Relaxed structures from a DFT study of one Mn atom on free-standing pristine monolayer 1H-TaS2

They can include metastable forms and reference structures, such as a clean host or a free molecule. Learned potentials proposed many of the starting structures, and made any amorphous part.

A slab (MnS32Ta16, net moment 3 μB), relaxed in rev-vdW-DF2:
49
Lattice="13.3021 0 0 -6.6511 11.52 0 0 0 17" pbc="T T F"
S 1.67 0.967 6.308
S 8.305 0.966 6.306
S -0.005 3.845 6.343
S 3.333 3.835 6.336
S 9.979 3.84 6.329
S -1.659 6.718 6.313
S 1.655 6.722 6.341
S 4.986 6.711 6.307
S 8.309 6.722 6.346
S -3.33 9.603 6.346
S 0.001 9.597 6.329
S 4.98 0.978 6.351
S 11.633 0.99 6.373
S 6.632 3.838 6.352
S 3.297 9.59 6.374
S 6.671 9.588 6.361
Ta 0.063 1.917 7.894
Ta 3.298 1.923 7.908
Ta 6.677 1.904 7.908
Ta 9.911 1.925 7.894
Ta -1.674 4.815 7.895
Ta 1.685 4.788 7.898
Ta 4.971 4.822 7.908
Ta 8.316 4.776 7.896
Ta 3.359 7.625 7.893
Ta 6.613 7.639 7.892
Ta -3.297 7.663 7.893
Ta -0.017 7.682 7.895
Ta -4.972 10.614 7.892
Ta -1.641 10.572 7.896
Ta 1.624 10.616 7.893
Ta 4.995 10.557 7.854
S 8.309 6.72 9.445
S -3.328 9.604 9.444
S 1.668 0.965 9.498
S 4.981 0.973 9.461
S 8.308 0.964 9.5
S 11.636 1.006 9.47
S -0.004 3.846 9.452
S 3.329 3.837 9.476
S 6.636 3.84 9.459
S 9.977 3.841 9.465
S -1.661 6.719 9.479
S 1.656 6.721 9.453
S 4.987 6.713 9.497
S -0.001 9.599 9.464
S 3.284 9.579 9.468
S 6.689 9.578 9.478
Mn 4.98 10.563 10.694

A slab (MnS32Ta16, net moment 2 μB), relaxed in rev-vdW-DF2:
49
Lattice="13.3021 0 0 -6.6511 11.52 0 0 0 17" pbc="T T F"
S 11.603 0.966 6.548
S 6.605 3.864 6.546
S 9.929 3.866 6.519
S 8.269 6.747 6.544
S 8.267 0.97 6.566
S 3.287 3.847 6.626
S -0.023 3.868 6.551
S 1.632 6.738 6.578
S 4.949 6.744 6.605
S -1.695 6.755 6.566
S -0.056 9.632 6.626
S 3.296 9.617 6.582
S 6.625 9.629 6.626
S 1.64 0.975 6.69
S 4.943 0.969 6.663
S -3.355 9.634 6.667
Ta -0.113 1.982 8.125
Ta 6.651 1.984 8.13
Ta 9.954 1.974 8.101
Ta -1.724 4.793 8.101
Ta 8.291 4.814 8.107
Ta -3.384 7.642 8.129
Ta -0.029 7.682 8.149
Ta 1.644 10.587 8.15
Ta 3.314 1.954 8.223
Ta 1.607 4.815 8.152
Ta 4.986 4.796 8.156
Ta 3.274 7.705 8.151
Ta 6.656 7.682 8.156
Ta -5.024 10.555 8.222
Ta -1.687 10.578 8.224
Ta 4.949 10.605 8.153
S 8.309 0.998 9.684
S 11.564 0.997 9.702
S -0.069 3.887 9.699
S 3.285 3.898 9.738
S 6.651 3.884 9.711
S 9.933 3.864 9.684
S -1.697 6.705 9.683
S 1.628 6.737 9.721
S 4.948 6.744 9.701
S 8.276 6.697 9.714
S -0.008 9.604 9.735
S 3.294 9.62 9.718
S 6.58 9.605 9.738
S 1.477 1.068 9.782
S 5.108 1.061 9.812
S -3.352 9.446 9.808
Mn 3.281 0.024 10.481

A slab (MnS32Ta16, net moment 3 μB), relaxed in rev-vdW-DF2:
49
Lattice="13.3021 0 0 -6.6511 11.52 0 0 0 17" pbc="T T F"
S 1.693 1.122 6.336
S 11.606 1.121 6.335
S -3.183 9.477 6.384
S 3.182 9.479 6.388
S 5.018 1.065 6.484
S 8.278 1.073 6.488
S -0.001 3.865 6.524
S -1.684 6.685 6.549
S 1.68 6.683 6.547
S 0.001 9.567 6.468
S 3.372 3.902 6.61
S 9.922 3.904 6.618
S 6.649 3.929 6.654
S 5.072 6.794 6.769
S 8.223 6.798 6.768
S 6.651 9.629 7.102
Ta -4.65 10.776 7.755
Ta 4.653 10.778 7.758
Ta 0 1.917 8.024
Ta -1.607 10.634 7.992
Ta 1.608 10.642 7.991
Ta 3.348 1.911 8.083
Ta 6.637 1.921 8.131
Ta 9.958 1.901 8.085
Ta -1.629 4.77 8.137
Ta 1.634 4.776 8.137
Ta 0.002 7.627 8.072
Ta -3.277 7.673 8.142
Ta 3.274 7.673 8.143
Ta 4.989 4.807 8.25
Ta 8.299 4.813 8.252
Ta 6.649 7.705 8.548
Mn 6.651 10.615 9.316
S -3.287 9.662 9.538
S 3.285 9.661 9.538
S 1.553 0.826 9.639
S 11.746 0.827 9.643
S 0.002 9.609 9.569
S 4.972 0.954 9.655
S 8.322 0.961 9.651
S -0.001 3.754 9.673
S 3.274 3.785 9.715
S 10.02 3.788 9.71
S -1.628 6.712 9.691
S 1.622 6.712 9.695
S 6.647 3.812 9.778
S 4.816 6.71 9.851
S 8.48 6.714 9.855
S 6.643 9.041 10.665

A slab (MnS32Ta16, net moment 2 μB), relaxed in rev-vdW-DF2:
49
Lattice="13.3021 0 0 -6.6511 11.52 0 0 0 17" pbc="T T F"
S -0.003 4.022 6.836
S -3.168 9.509 6.839
S 3.167 9.511 6.838
S 4.966 0.97 6.927
S 8.331 0.974 6.936
S 3.32 3.823 6.931
S 9.973 3.818 6.935
S -1.645 6.732 6.906
S 1.64 6.733 6.903
S 5.001 6.734 6.933
S 8.294 6.733 6.926
S -0.002 9.578 6.906
S 1.566 0.9 6.998
S 11.741 0.901 6.996
S 6.652 3.84 6.953
S 6.652 9.714 6.998
Mn 0 0.001 8.5
Ta 3.288 1.909 8.501
Ta 6.631 1.904 8.5
Ta 10.014 1.899 8.5
Ta 0 2.379 8.5
Ta 4.975 4.807 8.501
Ta 8.317 4.826 8.5
Ta -1.743 4.864 8.5
Ta 1.734 4.869 8.5
Ta -3.311 7.576 8.501
Ta 3.301 7.583 8.501
Ta 0 7.679 8.501
Ta 6.645 7.719 8.501
Ta -4.592 10.329 8.501
Ta 4.592 10.332 8.5
Ta -1.565 10.599 8.501
Ta 1.566 10.596 8.501
S 1.566 0.901 10.003
S 11.741 0.902 10.004
S 6.652 3.84 10.048
S 6.652 9.715 10.003
S 4.966 0.97 10.075
S 8.331 0.974 10.065
S 3.32 3.823 10.069
S 9.973 3.818 10.065
S -1.645 6.732 10.095
S 1.64 6.732 10.098
S 5.001 6.734 10.069
S 8.294 6.733 10.075
S -0.001 9.578 10.096
S -0.003 4.021 10.163
S -3.168 9.509 10.163
S 3.167 9.511 10.163

A slab (MnS32Ta16, net moment 1 μB), relaxed in rev-vdW-DF2:
49
Lattice="13.3021 0 0 -6.6511 11.52 0 0 0 17" pbc="T T F"
S 1.557 1.355 6.405
S -3.073 9.359 6.406
S 5.069 1.036 6.606
S 3.327 3.958 6.73
S 0.076 9.598 6.719
S 8.362 0.992 6.829
S -0.066 3.921 6.82
S 6.671 3.918 6.827
S 9.941 3.856 6.837
S -1.655 6.672 6.815
S 11.609 0.847 6.936
S 1.651 6.751 6.854
S 8.172 6.804 6.933
S 5.008 6.801 6.988
S 3.379 9.632 6.988
S 6.751 9.692 7.387
Ta -4.419 10.924 7.431
Ta 3.421 1.967 8.188
Ta -1.602 10.66 8.187
Ta 6.613 1.936 8.317
Ta -0.074 1.982 8.324
Ta -3.332 7.641 8.322
Ta 9.966 1.978 8.43
Ta -1.729 4.798 8.426
Ta 1.664 4.794 8.373
Ta 4.94 4.754 8.393
Ta 8.321 4.818 8.429
Ta -0.044 7.744 8.366
Ta 1.567 10.589 8.39
Ta 3.254 7.677 8.491
Ta 6.575 7.648 8.724
Ta 4.899 10.555 8.728
Mn -5.603 10.227 9.542
S 1.671 0.888 9.614
S -3.405 9.698 9.619
S 4.958 0.971 9.83
S 8.268 1.003 9.932
S -0.015 3.846 9.94
S 3.267 3.755 9.907
S 6.636 3.83 9.935
S -1.694 6.76 9.938
S -0.13 9.647 9.91
S 9.94 3.857 10.02
S 1.536 6.689 9.963
S 11.636 1.057 10.057
S 4.825 6.575 10.067
S 8.368 6.726 10.058
S 3.086 9.586 10.067
S 6.056 9.3 10.595

A slab (MnS32Ta16, net moment 2 μB), relaxed in rev-vdW-DF2:
49
Lattice="13.3021 0 0 -6.6511 11.52 0 0 0 17" pbc="T T F"
S 6.659 3.814 6.528
S 4.993 0.926 6.574
S 8.313 0.928 6.587
S 0.007 3.803 6.641
S 3.316 3.827 6.59
S 9.991 3.828 6.592
S -1.662 6.706 6.623
S 1.669 6.702 6.611
S 4.979 6.708 6.583
S 8.333 6.708 6.573
S -3.329 9.584 6.641
S 0.001 9.58 6.632
S 3.345 9.585 6.641
S 1.655 0.937 6.707
S 11.663 0.933 6.698
S 6.655 9.594 6.714
Ta 6.644 1.943 8.132
Ta 5.044 4.757 8.128
Ta 8.268 4.769 8.128
Ta 3.406 1.925 8.156
Ta 9.933 1.918 8.151
Ta -1.659 4.766 8.18
Ta 1.677 4.773 8.18
Ta 0.022 7.643 8.181
Ta 6.666 7.57 8.153
Ta -3.348 7.657 8.181
Ta 3.346 7.654 8.179
Ta -4.949 10.53 8.246
Ta 4.964 10.535 8.248
Ta -1.672 10.571 8.183
Ta 1.686 10.557 8.183
Ta 0.002 1.928 8.25
S 5.035 0.957 9.736
S 8.278 0.96 9.719
S 3.363 3.847 9.715
S 6.659 3.817 9.728
S 9.946 3.845 9.709
S -1.663 6.704 9.735
S 1.673 6.7 9.746
S 4.986 6.658 9.72
S 8.326 6.656 9.732
S 0.001 9.581 9.73
S 1.822 1.032 9.823
S 11.495 1.03 9.834
S 0.007 3.856 9.777
S 6.658 9.401 9.811
S -3.286 9.558 9.777
S 3.302 9.557 9.776
Mn 6.662 11.493 10.472

A slab (MnS32Ta16, net moment 3 μB), relaxed in rev-vdW-DF2:
49
Lattice="13.3021 0 0 -6.6511 11.52 0 0 0 17" pbc="T T F"
S 4.974 0.962 6.31
S 11.612 0.961 6.306
S -0.018 3.834 6.328
S 3.299 3.841 6.342
S 6.637 3.831 6.336
S -1.688 6.718 6.347
S 1.646 6.715 6.312
S 4.96 6.718 6.339
S 8.292 6.707 6.31
S -0.024 9.599 6.349
S 3.307 9.594 6.328
S 1.637 0.985 6.372
S 8.286 0.973 6.351
S 9.939 3.833 6.354
S -3.326 9.584 6.365
S 6.603 9.586 6.375
Ta -0.085 1.921 7.894
Ta 3.365 1.914 7.894
Ta 6.606 1.916 7.908
Ta 9.985 1.896 7.908
Ta -1.678 4.772 7.897
Ta 1.63 4.813 7.894
Ta 4.989 4.787 7.897
Ta 8.277 4.816 7.908
Ta -3.383 7.633 7.894
Ta 6.661 7.621 7.893
Ta 0.008 7.658 7.895
Ta 3.287 7.679 7.894
Ta -5.002 10.554 7.856
Ta -1.666 10.609 7.895
Ta 1.668 10.566 7.898
Ta 4.929 10.612 7.894
S -1.688 6.716 9.448
S -0.022 9.6 9.446
S 1.639 1.004 9.472
S 4.973 0.962 9.498
S 8.287 0.97 9.461
S 11.615 0.959 9.501
S -0.019 3.836 9.466
S 3.301 3.842 9.451
S 6.633 3.833 9.474
S 9.941 3.834 9.458
S 1.646 6.715 9.479
S 4.959 6.716 9.453
S 8.291 6.708 9.497
S -3.31 9.575 9.48
S 3.306 9.594 9.466
S 6.588 9.574 9.47
Mn -5.018 10.56 10.694

A slab (MnS32Ta16, net moment 2 μB), relaxed in rev-vdW-DF2:
49
Lattice="13.3021 0 0 -6.6511 11.52 0 0 0 17" pbc="T T F"
Mn -6.648 11.518 6.528
S 11.484 1.05 7.169
S 1.814 1.051 7.181
S 0 3.878 7.223
S 6.649 9.423 7.18
S -3.293 9.581 7.22
S 3.292 9.581 7.223
S 5.027 0.978 7.265
S 8.27 0.98 7.283
S 6.651 3.84 7.268
S 3.356 3.868 7.279
S 9.936 3.868 7.282
S -1.669 6.724 7.265
S 1.663 6.719 7.255
S 4.979 6.679 7.28
S 8.317 6.677 7.265
S -0.007 9.604 7.265
Ta -0.008 1.949 8.75
Ta 4.96 10.552 8.749
Ta 3.402 1.952 8.844
Ta 9.924 1.95 8.848
Ta -1.672 4.781 8.817
Ta 1.673 4.79 8.818
Ta 6.661 7.599 8.844
Ta -3.359 7.679 8.815
Ta 0.014 7.672 8.818
Ta 3.339 7.676 8.818
Ta -4.96 10.543 8.753
Ta -1.678 10.588 8.816
Ta 1.674 10.576 8.817
Ta 6.636 1.97 8.868
Ta 5.034 4.773 8.869
Ta 8.263 4.788 8.868
S 1.648 0.957 10.288
S 11.652 0.952 10.298
S 6.647 9.615 10.289
S 4.986 0.946 10.424
S 8.306 0.949 10.41
S -0.002 3.827 10.357
S 3.309 3.85 10.412
S 9.981 3.852 10.41
S -1.669 6.726 10.371
S 1.66 6.721 10.385
S 4.972 6.729 10.412
S 8.324 6.729 10.424
S -3.336 9.606 10.358
S -0.008 9.602 10.372
S 3.336 9.608 10.357
S 6.651 3.84 10.472
